Relaxed structures from a DFT study of a Si dangling bond (backed by two Si and one O) near the interface of SiO2 on Si(001)

They can include metastable forms and reference structures, such as a clean host or a free molecule. Learned potentials proposed many of the starting structures, and made any amorphous part.

A reaction's end (FH7O86Si166), relaxed in r2SCAN:
260
Lattice="12.1738 0 0 0 12.1738 0 -0.3008 0.1299 29.8115" pbc="T T T"
O 0.976 8.327 -0.001
O 5.982 6.07 0.101
Si 9.366 11.248 0.112
O 3.82 1.386 0.213
Si 2.472 8.949 0.402
Si 2.269 0.923 0.539
O 10.423 10.086 0.478
Si 4.493 5.552 0.638
Si 11.737 7.676 0.63
Si 7.121 10.565 0.628
Si 5.298 1.92 0.699
Si 11.915 3.907 0.73
Si 7.469 6.618 0.671
Si 9.568 3.283 0.891
O 9.886 0.302 1.014
Si 2.329 10.98 1.679
Si 3.526 7.339 1.823
Si 6.12 0.077 1.925
Si 1.122 2.433 1.948
Si 7.209 8.588 1.933
Si 10.915 9.429 1.923
Si 8.42 4.964 2.032
Si 12.109 5.867 1.98
Si 4.828 3.735 2.07
Si 9.667 1.394 2.218
Si 4.179 11.558 3.146
Si 5.331 8.008 3.241
Si 0.521 10.415 3.162
Si 2.925 3.139 3.314
Si 1.771 6.639 3.258
Si 9.046 9.091 3.33
Si 7.811 0.688 3.434
Si 11.587 1.782 3.448
Si 6.65 4.284 3.41
Si 10.253 5.554 3.385
Si 1.128 8.547 4.542
Si 3.549 1.217 4.561
Si 5.996 6.177 4.643
Si 4.754 9.801 4.63
Si 10.88 3.678 4.692
Si 2.368 4.915 4.722
Si 8.445 10.959 4.669
Si -0.045 12.107 4.721
Si 7.208 2.481 4.788
Si 9.655 7.341 4.76
Si 1.782 0.606 6.016
Si 5.334 1.831 6.019
Si 0.523 4.304 6.046
Si 4.204 5.526 6.039
Si 11.525 7.969 6.019
Si 2.931 9.153 5.973
Si 6.596 10.367 6.011
Si 10.264 11.554 6.045
Si 9.069 3.071 6.078
Si 7.802 6.735 6.061
Si 9.67 1.226 7.396
Si 1.141 2.451 7.367
Si 4.776 3.671 7.38
Si 8.431 4.902 7.413
Si -0.072 6.133 7.391
Si 3.566 7.35 7.38
Si 7.203 8.558 7.412
Si 10.879 9.753 7.418
Si 2.356 10.963 7.381
Si 5.985 12.192 7.379
Si 7.823 0.633 8.732
Si 11.493 1.852 8.743
Si 2.953 3.074 8.738
Si 4.169 11.572 8.748
Si 6.6 4.265 8.753
Si 10.272 5.521 8.751
Si 1.751 6.721 8.751
Si 5.384 7.938 8.77
Si 9.042 9.142 8.772
Si 0.528 10.391 8.759
Si -0.079 0.049 10.12
Si 3.552 1.243 10.093
Si 7.231 2.452 10.111
Si 10.893 3.687 10.105
Si 2.366 4.89 10.114
Si 5.982 6.084 10.125
Si 9.638 7.305 10.138
Si 1.12 8.546 10.095
Si 4.776 9.767 10.121
Si 8.434 10.994 10.101
Si 5.386 1.841 11.44
Si 1.737 0.658 11.49
Si 9.061 3.09 11.466
Si 0.56 4.264 11.477
Si 4.166 5.49 11.515
Si 7.811 6.664 11.498
Si 11.478 7.929 11.466
Si 2.935 9.144 11.451
Si 6.607 10.391 11.459
Si 10.255 11.621 11.462
Si 9.68 1.291 12.832
Si 4.799 3.632 12.845
Si -0.041 6.093 12.806
Si 3.528 7.346 12.845
Si 7.179 8.53 12.772
Si 10.833 9.77 12.784
Si 2.31 10.963 12.788
Si 5.987 12.22 12.821
Si 1.169 2.473 12.91
Si 8.441 4.852 12.913
Si 8.978 9.17 14.102
Si 0.479 10.351 14.139
Si 4.136 11.546 14.128
Si 7.819 0.741 14.155
Si 10.352 5.489 14.183
Si 1.733 6.693 14.234
Si 5.368 7.973 14.159
Si 11.484 1.884 14.251
Si 3.045 3.006 14.285
Si 6.571 4.223 14.275
Si 9.711 7.373 15.424
Si 8.326 11.03 15.399
Si 5.966 6.161 15.489
Si 4.76 9.77 15.546
Si -0.139 12.162 15.524
Si 3.583 1.092 15.623
Si 2.506 4.897 15.584
Si 1.044 8.529 15.551
Si 7.133 2.386 15.746
Si 10.925 3.711 15.661
Si 7.928 6.602 16.651
Si 10.191 11.371 16.738
Si 2.822 9.325 16.813
Si 6.418 10.923 16.774
Si 1.797 0.098 16.853
Si 8.857 3.584 16.871
Si 0.715 4.312 16.934
Si 11.248 8.415 16.873
Si 5.524 1.049 17.006
Si 4.3 5.563 17.019
O 8.266 5.08 17.171
O 10.687 9.892 17.222
O 2.32 10.791 17.314
O 0.415 5.761 17.617
H 4.791 4.331 17.707
O 7.841 7.644 17.903
H 9.77 12.098 17.952
F 11.204 1.689 18.227
O 1.191 3.365 18.17
O 3.063 8.404 18.163
O 6.868 10.167 18.177
O 1.465 0.742 18.3
H 10.362 2.127 18.363
O 9.196 3.128 18.446
O 11.368 7.833 18.397
Si 4.141 7.289 18.663
Si 7.02 8.685 18.817
Si 11.729 6.338 18.851
O 10.374 5.478 18.994
O 5.534 8.068 18.974
Si 1.66 2.125 19.088
Si 4.641 1.372 19.23
O 3.265 2.258 19.346
Si 9.652 4.192 19.63
O 4.362 12.042 19.82
O 3.702 6.717 20.143
O 5.708 2.138 20.182
O 0.427 6.314 20.19
O 7.834 8.825 20.203
O 8.38 4.685 20.448
O 0.825 2.052 20.476
O 10.728 3.412 20.504
H 2.155 11.024 20.576
O 6.044 5.717 20.816
O 8.057 1.501 21.105
H 2.397 7.984 21.095
O 8.727 11.157 21.115
Si 3.481 11.405 21.051
O 10.631 0.871 21.158
Si 11.557 2.214 21.184
Si 4.682 6.363 21.407
Si 6.594 2.036 21.527
Si 8.13 9.71 21.527
Si 7.25 4.944 21.553
Si 9.146 0.439 21.659
Si 0.546 6.931 21.676
O 4.219 10.107 21.677
O 1.718 8.034 21.776
O 6.747 3.525 22.148
O 11.321 7.631 22.062
O 3.363 0.357 22.213
O 5.058 7.71 22.205
O 3.977 5.257 22.346
O 6.732 9.828 22.32
O 9.209 9.041 22.505
O 5.885 1.075 22.635
Si 5.243 9.269 22.59
O 11.778 2.68 22.719
O 0.791 5.664 22.651
O 7.76 5.866 22.782
Si 4.358 1.14 23.21
O 3.922 2.689 23.166
O 9.957 4.591 23.197
Si 10.396 8.24 23.223
O 9.041 0.5 23.275
Si 3.869 4.23 23.594
Si 10.987 3.526 23.848
Si 8.947 5.667 23.868
O 9.731 7.053 24.115
Si 1.075 5.296 24.189
O 11.295 9.155 24.219
O 4.99 9.44 24.191
O 2.444 4.469 24.307
O 11.315 0.254 24.457
Si 9.857 0.933 24.591
O 4.266 0.46 24.685
O 10.08 2.526 24.733
O -0.112 4.335 24.747
O 5.039 4.516 24.684
O 1.155 6.661 25.033
O 1.714 12.002 24.959
O 4.811 7.058 25.124
O 8.385 5.114 25.269
Si 5.442 8.512 25.445
O 7.07 8.494 25.595
Si 0.236 12.166 25.601
Si 11.188 9.385 25.83
Si 3.103 12.282 25.759
O 9.082 0.445 25.899
Si 4.945 5.628 25.858
O 9.595 9.433 26.092
O -0.233 10.758 26.292
Si 1.126 7.379 26.479
O 2.269 8.525 26.499
O 0.327 1.325 26.56
O 11.872 8.141 26.63
Si 8.079 9.265 26.611
O 2.923 1.4 26.731
Si 7.746 5.075 26.745
O 3.322 11.009 26.727
O 3.672 5.27 26.766
O 6.279 5.75 26.752
O 7.46 10.752 26.807
O 4.828 8.977 26.875
O 7.453 3.553 27.183
Si 8.283 12.094 27.18
Si 3.333 9.482 27.252
Si 1.568 1.933 27.454
O 1.756 3.554 27.611
O 1.383 6.214 27.597
O 7.272 1.033 27.749
Si 2.477 5.013 27.812
O 8.733 5.872 27.759
O 8.175 8.471 28.015
Si 7.286 2.512 28.4
O 9.326 11.726 28.36
Si 8.743 7.153 28.788
O 3.027 9.384 28.841
O 1.279 1.214 28.88
H -0.158 4.275 29.132
O 5.895 2.606 29.241
H 6.034 10.478 29.196
O 8.565 2.791 29.343
O 3.163 5.155 29.275
O 10.273 7.422 29.318

A reaction's end (FH7O86Si166), relaxed in r2SCAN:
260
Lattice="12.1738 0 0 0 12.1738 0 -0.3008 0.1299 29.8115" pbc="T T T"
O 5.981 6.064 0.088
Si 9.37 11.243 0.105
O 3.821 1.382 0.202
Si 2.473 8.948 0.391
Si 2.27 0.916 0.525
O 10.427 10.081 0.468
Si 4.493 5.545 0.626
Si 11.739 7.672 0.618
Si 7.124 10.562 0.619
Si 5.298 1.915 0.693
Si 11.917 3.904 0.717
Si 7.47 6.612 0.655
Si 9.57 3.278 0.882
O 9.89 0.297 1.007
Si 2.331 10.977 1.671
Si 3.528 7.335 1.81
Si 6.122 0.073 1.916
Si 1.124 2.428 1.933
Si 7.213 8.583 1.919
Si 10.918 9.424 1.913
Si 8.422 4.961 2.021
Si 12.112 5.863 1.969
Si 4.829 3.732 2.061
Si 9.671 1.39 2.21
Si 4.181 11.556 3.137
Si 1.773 6.637 3.247
Si 5.334 8.005 3.229
Si 0.523 10.413 3.153
Si 2.925 3.136 3.303
Si 9.048 9.088 3.319
Si 7.813 0.685 3.425
Si 11.591 1.78 3.438
Si 6.652 4.281 3.399
Si 10.256 5.552 3.373
Si 1.132 8.545 4.532
Si 3.552 1.217 4.552
Si 5.999 6.176 4.632
Si 4.758 9.799 4.619
Si 10.883 3.676 4.682
Si 2.37 4.914 4.711
Si 9.658 7.339 4.749
Si 8.449 10.957 4.659
Si -0.042 12.106 4.712
Si 7.211 2.479 4.778
Si 1.785 0.606 6.008
Si 5.337 1.833 6.011
Si 0.526 4.304 6.037
Si 4.207 5.526 6.029
Si 7.806 6.734 6.05
Si 11.528 7.969 6.009
Si 2.936 9.153 5.963
Si 6.6 10.366 6.001
Si 10.267 11.554 6.037
Si 9.071 3.071 6.068
Si 9.674 1.227 7.388
Si 1.147 2.453 7.358
Si 4.78 3.674 7.373
Si 8.433 4.901 7.404
Si -0.069 6.133 7.382
Si 3.571 7.351 7.369
Si 7.209 8.558 7.4
Si 10.883 9.754 7.408
Si 2.361 10.963 7.371
Si 5.989 12.192 7.369
Si 7.826 0.637 8.724
Si 11.498 1.856 8.734
Si 2.959 3.077 8.732
Si 6.603 4.271 8.749
Si 10.273 5.521 8.74
Si 1.756 6.725 8.739
Si 0.534 10.392 8.749
Si 4.175 11.571 8.739
Si 5.391 7.938 8.759
Si 9.046 9.144 8.763
Si -0.073 0.052 10.108
Si 3.563 1.244 10.084
Si 7.235 2.457 10.106
Si 10.899 3.691 10.097
Si 2.373 4.898 10.104
Si 5.989 6.092 10.125
Si 9.639 7.304 10.127
Si 1.125 8.547 10.086
Si 4.786 9.764 10.109
Si 8.437 10.997 10.093
Si 5.393 1.844 11.438
Si 2.949 9.136 11.437
Si 10.26 11.627 11.449
Si 1.746 0.659 11.475
Si 9.064 3.102 11.458
Si 0.567 4.277 11.466
Si 4.17 5.495 11.512
Si 7.817 6.679 11.501
Si 11.479 7.926 11.451
Si 6.611 10.396 11.454
Si 9.682 1.299 12.817
Si 4.806 3.637 12.841
Si -0.035 6.102 12.806
Si 7.187 8.549 12.781
Si 10.831 9.768 12.761
Si 2.331 10.959 12.764
Si 5.996 12.223 12.823
Si 1.185 2.483 12.885
Si 8.448 4.864 12.911
Si 3.531 7.346 12.851
Si 8.988 9.201 14.112
Si 0.498 10.323 14.086
Si 4.14 11.55 14.127
Si 7.831 0.749 14.156
Si 11.497 1.907 14.212
Si 10.355 5.513 14.186
Si 1.734 6.695 14.248
Si 5.374 7.978 14.162
Si 3.049 3.012 14.279
Si 6.579 4.227 14.269
Si 9.712 7.406 15.431
Si 8.367 11.066 15.435
Si -0.101 12.154 15.415
Si 5.975 6.161 15.485
Si 4.77 9.78 15.549
Si 3.589 1.103 15.621
Si 10.931 3.718 15.643
Si 2.509 4.889 15.599
Si 1.045 8.544 15.558
Si 7.154 2.399 15.739
Si 7.937 6.596 16.652
Si 10.28 11.436 16.719
Si 1.775 0.104 16.803
Si 2.825 9.351 16.82
Si 6.437 10.926 16.777
Si 8.891 3.562 16.884
Si 0.695 4.328 16.939
Si 11.242 8.457 16.887
Si 5.542 1.053 16.985
Si 4.304 5.58 17.014
O 8.308 5.077 17.142
O 10.734 9.957 17.259
O 2.323 10.824 17.322
O 0.434 5.788 17.615
H 4.794 4.35 17.71
H 10.037 0.149 17.89
O 7.824 7.627 17.913
O 1.264 0.765 18.204
O 1.049 3.354 18.209
O 3.051 8.421 18.159
O 6.878 10.164 18.178
O 9.224 3.101 18.423
O 11.321 7.829 18.392
Si 4.12 7.297 18.663
Si 7.006 8.678 18.82
Si 11.739 6.349 18.856
O 10.432 5.426 19.019
O 5.512 8.087 18.973
Si 1.594 2.09 19.05
Si 4.629 1.351 19.188
O 3.205 2.178 19.251
Si 9.665 4.134 19.6
O 4.372 12.02 19.789
O 3.709 6.65 20.103
O 5.654 2.142 20.17
O 0.46 6.388 20.18
O 7.82 8.816 20.208
O 8.401 4.66 20.426
O 0.786 1.962 20.456
O 10.703 3.339 20.518
H 2.158 11.039 20.543
O 6.062 5.726 20.799
Si 3.486 11.409 21.027
O 8.039 1.486 21.063
O 8.712 11.141 21.144
O 10.64 0.788 21.174
Si 11.544 2.173 21.2
H 11.559 11.369 21.226
Si 4.679 6.358 21.374
F 11.895 10.506 21.375
Si 6.576 2.036 21.493
Si 7.265 4.938 21.52
Si 8.102 9.69 21.538
Si 9.104 0.432 21.664
Si 0.524 6.958 21.686
H 1.43 8.983 21.732
O 4.186 10.116 21.692
O 1.675 8.069 21.91
O 11.238 7.558 22.036
O 6.746 3.518 22.113
O 3.359 0.381 22.168
O 5.051 7.705 22.177
O 4.005 5.245 22.332
O 6.698 9.834 22.31
O 9.161 9.019 22.535
O 5.886 1.067 22.606
O 0.845 5.678 22.62
Si 5.214 9.256 22.58
O 11.776 2.636 22.728
O 7.776 5.843 22.763
Si 4.359 1.136 23.184
O 3.933 2.686 23.161
O 9.97 4.571 23.196
Si 10.365 8.212 23.215
O 9.02 0.56 23.273
Si 3.895 4.23 23.582
Si 11.004 3.517 23.852
Si 8.947 5.642 23.861
O 9.717 7.032 24.13
Si 1.106 5.304 24.163
O 11.296 9.115 24.195
O 4.968 9.421 24.183
O 2.471 4.475 24.296
O 11.297 0.235 24.442
O 4.259 0.437 24.649
Si 9.854 0.943 24.598
O -0.079 4.337 24.715
O 5.061 4.505 24.679
O 10.112 2.528 24.764
O 1.706 11.989 24.926
O 1.167 6.662 25.016
O 4.808 7.044 25.125
O 8.38 5.08 25.256
Si 5.434 8.5 25.437
O 7.063 8.491 25.579
Si 0.231 12.146 25.578
Si 3.097 12.268 25.727
Si 11.187 9.359 25.804
O 9.071 0.446 25.895
Si 4.954 5.614 25.855
O 9.594 9.424 26.066
O -0.23 10.733 26.261
O 0.325 1.301 26.543
Si 1.127 7.367 26.467
O 2.265 8.517 26.497
O 11.868 8.121 26.615
Si 8.08 9.255 26.592
O 2.92 1.388 26.697
Si 7.75 5.06 26.736
O 6.287 5.744 26.749
O 3.314 10.999 26.7
O 3.683 5.245 26.761
O 7.463 10.742 26.798
O 4.825 8.97 26.868
O 7.452 3.539 27.177
Si 3.33 9.477 27.241
Si 8.28 12.085 27.177
Si 1.569 1.915 27.433
O 1.757 3.536 27.597
O 1.386 6.196 27.578
O 8.742 5.857 27.746
O 7.267 1.02 27.751
Si 2.48 4.995 27.8
O 8.181 8.456 27.992
Si 7.285 2.502 28.396
O 9.329 11.72 28.351
Si 8.747 7.141 28.771
O 3.027 9.391 28.832
O 1.286 1.196 28.86
H -0.158 4.273 29.12
O 5.895 2.603 29.236
H 6.04 10.477 29.185
O 8.566 2.781 29.336
O 3.16 5.143 29.266
O 10.275 7.415 29.307
O 0.677 8.453 29.798

A reaction's end (FH7O86Si166), relaxed in r2SCAN:
260
Lattice="12.1738 0 0 0 12.1738 0 -0.3008 0.1299 29.8115" pbc="T T T"
O 5.977 6.072 0.093
Si 9.363 11.249 0.102
O 3.814 1.391 0.201
Si 2.466 8.949 0.39
Si 2.264 0.926 0.527
O 10.421 10.089 0.468
Si 4.489 5.553 0.629
Si 11.731 7.678 0.621
Si 7.118 10.567 0.62
Si 5.293 1.923 0.689
Si 11.912 3.911 0.719
Si 7.464 6.62 0.664
Si 9.564 3.286 0.88
O 9.883 0.306 1.001
Si 2.328 10.983 1.666
Si 3.522 7.341 1.813
Si 6.117 0.081 1.914
Si 1.12 2.437 1.937
Si 7.206 8.591 1.924
Si 10.912 9.433 1.913
Si 8.418 4.967 2.025
Si 12.106 5.87 1.971
Si 4.827 3.738 2.062
Si 9.666 1.397 2.206
Si 4.177 11.562 3.135
Si 1.769 6.643 3.249
Si 5.328 8.011 3.232
Si 0.52 10.419 3.151
Si 2.923 3.143 3.305
Si 9.043 9.095 3.32
Si 7.809 0.692 3.422
Si 11.586 1.785 3.437
Si 6.648 4.287 3.402
Si 10.252 5.557 3.376
Si 1.127 8.552 4.532
Si 3.55 1.223 4.551
Si 5.996 6.182 4.634
Si 4.753 9.806 4.619
Si 10.882 3.681 4.683
Si 2.369 4.92 4.713
Si 9.654 7.346 4.75
Si 8.444 10.964 4.658
Si -0.044 12.112 4.71
Si 7.21 2.484 4.779
Si 1.784 0.612 6.006
Si 5.336 1.837 6.01
Si 0.525 4.308 6.038
Si 4.205 5.532 6.032
Si 11.524 7.974 6.009
Si 2.931 9.16 5.963
Si 6.596 10.372 6
Si 10.264 11.56 6.033
Si 9.07 3.076 6.068
Si 7.803 6.74 6.051
Si 9.673 1.23 7.386
Si 1.148 2.456 7.359
Si 4.782 3.678 7.373
Si 8.434 4.906 7.403
Si -0.072 6.138 7.381
Si 3.568 7.359 7.37
Si 7.206 8.566 7.401
Si 10.88 9.761 7.407
Si 2.36 10.971 7.372
Si 5.987 12.196 7.369
Si 7.826 0.638 8.721
Si 11.497 1.858 8.732
Si 2.962 3.078 8.731
Si 6.607 4.274 8.748
Si 10.273 5.525 8.742
Si 1.752 6.731 8.738
Si 0.53 10.401 8.746
Si 4.174 11.577 8.741
Si 5.388 7.947 8.759
Si 9.045 9.153 8.763
Si -0.076 0.058 10.111
Si 3.565 1.247 10.091
Si 7.235 2.455 10.102
Si 10.896 3.69 10.095
Si 2.372 4.9 10.096
Si 5.992 6.099 10.115
Si 9.642 7.314 10.125
Si 1.124 8.559 10.081
Si 4.787 9.774 10.115
Si 8.44 11.005 10.097
Si 5.399 1.845 11.443
Si 11.482 7.942 11.449
Si 2.945 9.147 11.437
Si 1.743 0.662 11.478
Si 9.062 3.092 11.457
Si 0.567 4.271 11.457
Si 4.173 5.497 11.495
Si 7.818 6.689 11.493
Si 6.616 10.406 11.46
Si 10.261 11.635 11.46
Si 6.006 0.056 12.839
Si 9.68 1.3 12.839
Si 4.798 3.643 12.831
Si -0.026 6.106 12.778
Si 3.545 7.349 12.829
Si 7.201 8.56 12.784
Si 10.837 9.78 12.775
Si 2.329 10.967 12.773
Si 1.177 2.481 12.891
Si 8.438 4.862 12.885
Si 10.353 5.51 14.13
Si 5.378 7.996 14.148
Si 8.996 9.215 14.131
Si 0.502 10.332 14.11
Si 4.141 11.558 14.131
Si 7.832 0.759 14.196
Si 11.494 1.913 14.237
Si 1.757 6.673 14.212
Si 3.047 3.004 14.274
Si 6.565 4.248 14.251
Si 9.723 7.373 15.387
Si 5.971 6.182 15.467
Si 1.093 8.509 15.521
Si 4.784 9.792 15.546
Si 8.367 11.067 15.492
Si -0.097 12.159 15.468
Si 3.589 1.104 15.629
Si 10.905 3.767 15.626
Si 2.506 4.877 15.587
Si 7.134 2.454 15.743
H 9.655 1.432 16.362
Si 7.931 6.646 16.626
Si 1.796 0.086 16.831
Si 11.307 8.338 16.826
Si 2.848 9.326 16.809
Si 6.417 10.958 16.806
Si 10.314 11.329 16.768
Si 8.861 3.647 16.893
Si 0.686 4.309 16.921
Si 5.535 1.088 17
Si 4.31 5.565 16.992
H 9.696 1.411 17.108
O 10.782 9.833 17.125
O 8.275 5.15 17.19
O 2.327 10.789 17.311
H 4.817 4.336 17.676
O 0.47 5.744 17.657
O 7.844 7.743 17.83
O 1.015 3.277 18.145
O 3.075 8.404 18.157
O 6.807 10.209 18.229
F 10.126 11.972 18.228
O 1.321 0.708 18.26
O 9.216 3.171 18.427
O 11.395 7.81 18.369
Si 4.141 7.268 18.648
Si 7.002 8.705 18.809
Si 11.775 6.338 18.88
O 5.539 8.041 18.958
Si 1.588 2.076 19.058
O 10.432 5.476 19.055
Si 4.61 1.379 19.206
O 3.197 2.222 19.257
Si 9.673 4.171 19.624
O 4.33 12.044 19.792
O 3.714 6.644 20.094
O 5.63 2.153 20.201
O 0.502 6.397 20.201
O 7.827 8.804 20.192
O 0.785 1.986 20.461
O 10.735 3.385 20.514
O 8.407 4.679 20.458
H 2.142 11.02 20.571
O 6.046 5.699 20.823
Si 3.476 11.406 21.035
O 8.01 1.463 21.065
O 8.711 11.13 21.116
O 10.603 0.847 21.165
Si 11.533 2.181 21.2
Si 4.663 6.34 21.382
H 2.084 8.557 21.372
Si 6.567 2.03 21.515
Si 7.262 4.933 21.547
Si 8.115 9.685 21.519
Si 9.11 0.422 21.64
Si 0.574 6.92 21.722
O 4.189 10.091 21.656
O 11.346 7.661 22.04
O 1.844 7.879 22.007
O 6.757 3.509 22.14
O 3.352 0.352 22.197
O 5.041 7.693 22.173
O 3.964 5.237 22.334
O 6.71 9.809 22.299
O 9.192 9.011 22.499
O 5.869 1.067 22.629
Si 5.222 9.245 22.566
O 11.778 2.644 22.733
O 0.737 5.624 22.666
O 7.768 5.852 22.784
Si 4.344 1.133 23.203
O 3.902 2.678 23.165
O 9.964 4.567 23.197
Si 10.4 8.233 23.208
O 9.004 0.504 23.258
Si 3.857 4.223 23.587
Si 10.982 3.497 23.856
Si 8.959 5.651 23.861
O 9.763 7.03 24.095
Si 1.054 5.267 24.204
O 11.284 9.157 24.211
O 4.968 9.424 24.165
O 2.436 4.462 24.308
O 11.284 0.235 24.45
Si 9.825 0.917 24.577
O 4.245 0.442 24.672
O 10.058 2.507 24.734
O 5.029 4.504 24.678
O -0.118 4.293 24.768
O 1.688 11.998 24.944
O 1.125 6.639 25.036
O 4.804 7.047 25.111
O 8.399 5.114 25.269
Si 5.426 8.505 25.425
O 7.054 8.495 25.578
Si 0.212 12.161 25.593
Si 3.079 12.275 25.745
Si 4.94 5.62 25.849
Si 11.172 9.381 25.822
O 9.048 0.427 25.883
O 9.578 9.43 26.079
O -0.249 10.753 26.289
Si 1.107 7.371 26.474
O 2.252 8.516 26.484
O 0.308 1.322 26.55
O 11.854 8.136 26.624
Si 8.063 9.259 26.601
O 2.905 1.396 26.713
Si 7.745 5.069 26.737
O 6.277 5.742 26.738
O 3.295 11.003 26.713
O 3.667 5.269 26.761
O 7.44 10.742 26.812
O 4.81 8.975 26.853
O 7.45 3.545 27.17
Si 3.315 9.475 27.235
Si 8.265 12.085 27.174
Si 1.554 1.931 27.44
O 1.748 3.552 27.6
O 1.375 6.212 27.597
O 7.261 1.028 27.75
Si 2.471 5.011 27.806
O 8.726 5.86 27.762
O 8.163 8.457 27.999
O 9.318 11.723 28.348
Si 7.28 2.511 28.391
Si 8.736 7.148 28.781
O 3.018 9.376 28.826
O 1.27 1.214 28.869
H -0.162 4.281 29.122
O 5.889 2.613 29.231
H 6.029 10.48 29.189
O 8.559 2.793 29.334
O 3.158 5.15 29.269
O 10.266 7.423 29.309
O 0.669 8.459 29.801
